Relaxed structures from a DFT study of these cases:
- solid Ti(C13H21)(Me)3 (C13H21 has SMILES CC(C)(C)c1cc[c-](C(C)(C)C)c1); molecular crystal, 4 formula units per primitive cell, hypothetical packing copied from the Hf analogue
- gaseous Ti(C13H21)(Me)3 (C13H21 has SMILES CC(C)(C)c1cc[c-](C(C)(C)C)c1); 4 formula units per primitive cell, hypothetical packing copied from the Hf analogue

They can include metastable forms, forms that only their symmetry keeps from distorting, and reference structures, such as a clean host or a free molecule. Many lattices were held, and may come from another functional.

The crystal (TiC16H30), relaxed in rev-vdW-DF2 with the lattice free:
{"group": "P2_1/c", "cell": {"a": 12.897, "b": 9.574, "c": 15.424, "beta": 121.15}, "sites": [["C", "4e", 0.0013, 0.6571, 0.7774], ["C", "4e", 0.0831, 0.0706, 0.4243], ["C", "4e", 0.0894, 0.5056, 0.7005], ["C", "4e", 0.1167, 0.5809, 0.7987], ["C", "4e", 0.1417, 0.1867, 0.4893], ["C", "4e", 0.1524, 0.0284, 0.381], ["C", "4e", 0.1848, 0.7018, 0.0551], ["C", "4e", 0.2193, 0.6865, 0.8265], ["C", "4e", 0.2487, 0.2174, 0.488], ["C", "4e", 0.256, 0.1173, 0.4227], ["C", "4e", 0.2992, 0.067, 0.701], ["C", "4e", 0.3055, 0.0826, 0.111], ["C", "4e", 0.3187, 0.0583, 0.9559], ["C", "4e", 0.3348, 0.1606, 0.0394], ["C", "4e", 0.4392, 0.5795, 0.0916], ["C", "4e", 0.4676, 0.209, 0.0982], ["H", "4e", 0.0006, 0.5221, 0.0899], ["H", "4e", 0.0102, 0.0635, 0.1728], ["H", "4e", 0.0136, 0.7101, 0.8454], ["H", "4e", 0.0246, 0.2357, 0.7824], ["H", "4e", 0.0697, 0.5833, 0.641], ["H", "4e", 0.075, 0.0835, 0.7488], ["H", "4e", 0.1044, 0.6904, 0.062], ["H", "4e", 0.11, 0.2421, 0.5329], ["H", "4e", 0.1617, 0.729, 0.4905], ["H", "4e", 0.1671, 0.058, 0.2128], ["H", "4e", 0.1909, 0.7382, 0.2641], ["H", "4e", 0.2129, 0.0396, 0.0698], ["H", "4e", 0.2248, 0.0192, 0.9123], ["H", "4e", 0.2303, 0.1328, 0.7027], ["H", "4e", 0.2426, 0.7455, 0.8955], ["H", "4e", 0.2568, 0.7466, 0.625], ["H", "4e", 0.3018, 0.6336, 0.8389], ["H", "4e", 0.31, 0.5299, 0.2442], ["H", "4e", 0.3145, 0.1507, 0.172], ["H", "4e", 0.3275, 0.1129, 0.4049], ["H", "4e", 0.3397, 0.1085, 0.9025], ["H", "4e", 0.3684, 0.5061, 0.6462], ["H", "4e", 0.3798, 0.5321, 0.4905], ["H", "4e", 0.3868, 0.1233, 0.7402], ["H", "4e", 0.4236, 0.6761, 0.047], ["H", "4e", 0.4722, 0.6175, 0.3709], ["H", "4e", 0.485, 0.6092, 0.1728], ["H", "4e", 0.4865, 0.2216, 0.6618], ["H", "4e", 0.4912, 0.2345, 0.5485], ["H", "4e", 0.4989, 0.5097, 0.0804], ["Ti", "4e", 0.2691, 0.5109, 0.0621]]}

A free molecule (16 C, 30 H and 1 Ti atoms), relaxed in rev-vdW-DF2:
47
pbc="F F F"
H 0.293 3.934 -1.018
H -0.621 3.023 -2.248
H 0.922 3.8 -2.676
H 0.427 0.851 -3.23
H 1.93 0.2 -2.53
H 1.975 1.688 -3.506
H 3.169 1.532 -0.718
H 2.441 3.01 -0.041
H 3.088 3.016 -1.707
H 2.589 -1.036 2.285
H 2.004 -1.849 3.763
H 1.684 -0.109 3.508
H -0.762 -0.615 3.941
H -0.426 -2.355 4.075
H -1.651 -1.776 2.919
H -0.334 -3.12 1.105
H 0.872 -3.574 2.337
H 1.391 -2.769 0.838
H -3.465 -0.774 1.096
H -2.527 -2.29 0.94
H -3.528 -1.72 -0.425
H 0.27 -2.607 -1.358
H -0.016 -1.473 -2.712
H -1.353 -2.497 -2.11
H -2.995 -0.029 -2.521
H -1.817 1.301 -2.736
H -3.101 1.438 -1.498
H -1.234 2.529 0.21
H -1.612 0.752 2.189
H 1.759 -0.607 -0.212
C 0.389 3.256 -1.881
C 1.384 1.127 -2.765
C 2.551 2.411 -0.958
C 1.759 -1.086 3.006
C -0.671 -1.55 3.365
C 0.597 -2.803 1.599
C 1.169 1.988 -1.507
C 0.43 -1.444 2.301
C -2.87 -1.39 0.403
C -0.459 -1.916 -1.804
C -2.402 0.742 -1.99
C -0.634 1.639 0.383
C -0.834 0.697 1.431
C 0.92 -0.019 0.157
C 0.472 1.214 -0.4
C 0.142 -0.327 1.312
Ti -1.313 -0.412 -0.615

A free molecule (16 C, 30 H and 1 Ti atoms), relaxed in rev-vdW-DF2:
47
pbc="F F F"
H 3.57 2.433 -1.708
H 3.386 1.125 -0.507
H 2.748 2.751 -0.153
H 0.815 3.685 -1.5
H -0.042 2.674 -2.693
H 1.609 3.25 -3.03
H 0.871 0.276 -3.196
H 2.25 -0.348 -2.258
H 2.499 0.963 -3.436
H 1.443 -1.603 4.108
H 1.425 0.11 3.6
H 2.229 -1.112 2.583
H -2.102 -1.096 2.998
H -1.088 0.041 3.926
H -1.048 -1.697 4.3
H -0.937 -2.871 1.494
H 0.157 -3.322 2.827
H 0.828 -2.809 1.259
H -3.691 -0.147 0.535
H -2.924 -1.663 1.094
H -3.548 -1.543 -0.579
H -0.602 -2.902 -0.904
H 0.477 -2.056 -2.054
H -1.268 -2.237 -2.426
H -2.887 0.096 -2.689
H -1.379 0.95 -3.12
H -2.571 1.738 -2.043
H -0.912 2.66 -0.214
H -1.702 1.204 1.901
H 1.677 -0.832 0.056
C 2.894 2.005 -0.95
C 0.938 2.878 -2.239
C 1.801 0.563 -2.682
C 1.365 -0.929 3.239
C -1.122 -0.966 3.48
C 0.018 -2.627 1.983
C 1.543 1.622 -1.596
C 0.034 -1.175 2.492
C -3.042 -0.987 0.235
C -0.531 -2.061 -1.616
C -2.102 0.777 -2.306
C -0.451 1.735 0.123
C -0.869 0.964 1.245
C 0.891 -0.107 0.26
C 0.658 1.087 -0.483
C -0.023 -0.171 1.352
Ti -1.288 -0.325 -0.711
